Relaxed structures: P-3m1 Tm2O2S(0001) on Fm-3m Cs2PtCl6(111)

4 cells of Tm2O2S(0001) on 1 of Cs2PtCl6(111), with [1-210] along [10-1]; the film is strained by −3.1% and −3.1% in the plane and +2.6% along its normal. The learned potential PET-MAD placed the film on the substrate, for up to three pairs of terminations. DFT then relaxed up to 6 Å on each side of the interface, with the rest of the substrate held and the rest of the film rigid, and the same atoms of each slab alone.

The interface (24 Cl, 8 Cs, 24 O, 4 Pt, 12 S and 24 Tm atoms), relaxed in r2SCAN+rVV10:
96
Lattice="7.1792 0 0 -3.5896 6.2174 0 0 0 56" pbc="T T F"
Cs 0.005 4.144 7.134
Cl 1.66 0.959 7.193
Cl 5.527 0.957 7.197
Cl 3.59 4.309 7.194
Pt 0.004 0.002 8.543
Cl 0.001 1.907 9.903
Cl -1.935 5.267 9.904
Cl 1.942 5.265 9.901
Cs 3.595 2.077 10.047
Cs 0 0 12.981
Cl 3.59 0.163 13.096
Cl 1.936 3.027 13.096
Cl 5.243 3.027 13.096
Pt 3.59 2.072 14.447
Cl 1.936 1.118 15.797
Cl 5.243 1.118 15.797
Cl 3.59 3.982 15.797
Cs 0 4.145 15.912
Cs 3.59 2.072 18.843
Cl 0 2.235 18.958
Cl -1.654 5.1 18.958
Cl 1.654 5.1 18.958
Pt 0 4.145 20.308
Cl -1.654 3.19 21.659
Cl 1.654 3.19 21.659
Cl 0 6.054 21.659
Cs 0 0 21.774
Cs -0.007 4.139 24.725
Cl 1.633 0.941 24.868
Cl 5.531 0.942 24.867
Cl 3.582 4.317 24.865
Pt 3.581 6.21 26.246
Cs 3.58 2.067 27.518
Cl -0.009 1.924 27.571
Cl -1.924 5.243 27.568
Cl 1.906 5.243 27.567
O 3.579 0.032 30.192
O 1.828 3.066 30.191
O 5.329 3.066 30.191
O 3.579 6.2 30.249
Tm -0.011 2.052 30.771
Tm -1.808 5.165 30.773
Tm 1.786 5.165 30.773
Tm 3.579 2.054 30.999
S 1.758 1.004 32.713
S 5.397 1.004 32.713
S -0.012 4.127 32.667
S 3.578 4.155 32.714
Tm 1.781 3.092 34.568
Tm 5.374 3.092 34.568
Tm -0.012 6.198 34.568
Tm 3.577 6.2 34.587
O -0.012 2.06 35.177
O 3.577 2.055 35.171
O -1.802 5.161 35.177
O 1.778 5.161 35.177
O 1.783 3.091 36.857
O 5.372 3.091 36.857
O -0.012 6.199 36.857
O 3.577 6.199 36.857
Tm -0.012 2.055 37.469
Tm 3.577 2.055 37.469
Tm -1.807 5.163 37.469
Tm 1.782 5.163 37.469
S 1.783 1.019 39.34
S 5.373 1.019 39.34
S -0.012 4.128 39.34
S 3.578 4.128 39.34
Tm 1.783 3.091 41.212
Tm 5.373 3.091 41.212
Tm -0.012 6.199 41.212
Tm 3.578 6.199 41.212
O -0.012 2.054 41.824
O 3.578 2.054 41.824
O -1.806 5.163 41.824
O 1.783 5.163 41.824
O 1.783 3.091 43.497
O 5.372 3.091 43.497
O -0.012 6.199 43.497
O 3.577 6.199 43.497
Tm -0.013 2.052 44.163
Tm 3.577 2.052 44.163
Tm -1.808 5.161 44.163
Tm 1.782 5.161 44.163
S 1.781 1.019 46.076
S 5.371 1.019 46.076
S -0.013 4.128 46.076
S 3.576 4.128 46.076
Tm 1.782 3.09 48.002
Tm 5.372 3.09 48.002
Tm -0.013 6.199 48.002
Tm 3.577 6.199 48.002
O -0.012 2.055 48.681
O 3.577 2.055 48.681
O -1.807 5.163 48.681
O 1.782 5.163 48.681

The strained slab of P-3m1 Tm2O2S(0001) alone (24 O, 12 S and 24 Tm atoms), relaxed in r2SCAN+rVV10:
60
Lattice="7.1792 0 0 -3.5896 6.2174 0 0 0 32" pbc="T T F"
O 1.782 3.087 6.892
O 5.371 3.087 6.892
O -0.013 6.195 6.892
O 3.576 6.195 6.892
Tm -0.013 2.05 7.529
Tm 3.576 2.05 7.529
Tm -1.808 5.159 7.529
Tm 1.782 5.159 7.529
S 1.782 1.014 9.395
S 5.371 1.014 9.395
S -0.013 4.123 9.395
S 3.576 4.123 9.395
Tm 1.782 3.086 11.264
Tm 5.371 3.086 11.264
Tm -0.013 6.195 11.264
Tm 3.576 6.195 11.264
O -0.013 2.05 11.868
O 3.576 2.05 11.868
O -1.808 5.159 11.868
O 1.782 5.159 11.868
O 1.782 3.086 13.549
O 5.371 3.086 13.549
O -0.013 6.195 13.549
O 3.576 6.195 13.549
Tm -0.013 2.05 14.16
Tm 3.576 2.05 14.16
Tm -1.808 5.159 14.16
Tm 1.782 5.159 14.16
S 1.782 1.014 16.032
S 5.372 1.014 16.032
S -0.013 4.123 16.032
S 3.577 4.123 16.032
Tm 1.782 3.086 17.904
Tm 5.372 3.086 17.904
Tm -0.013 6.195 17.904
Tm 3.577 6.195 17.904
O -0.013 2.05 18.515
O 3.577 2.05 18.515
O -1.807 5.159 18.515
O 1.782 5.159 18.515
O 1.782 3.086 20.188
O 5.371 3.086 20.188
O -0.013 6.195 20.188
O 3.576 6.195 20.188
Tm -0.014 2.047 20.855
Tm 3.576 2.047 20.855
Tm -1.809 5.156 20.855
Tm 1.781 5.156 20.855
S 1.78 1.015 22.767
S 5.37 1.015 22.767
S -0.014 4.123 22.767
S 3.575 4.123 22.767
Tm 1.781 3.085 24.693
Tm 5.371 3.085 24.693
Tm -0.014 6.194 24.693
Tm 3.576 6.194 24.693
O -0.013 2.05 25.372
O 3.576 2.05 25.372
O -1.808 5.159 25.372
O 1.782 5.159 25.372
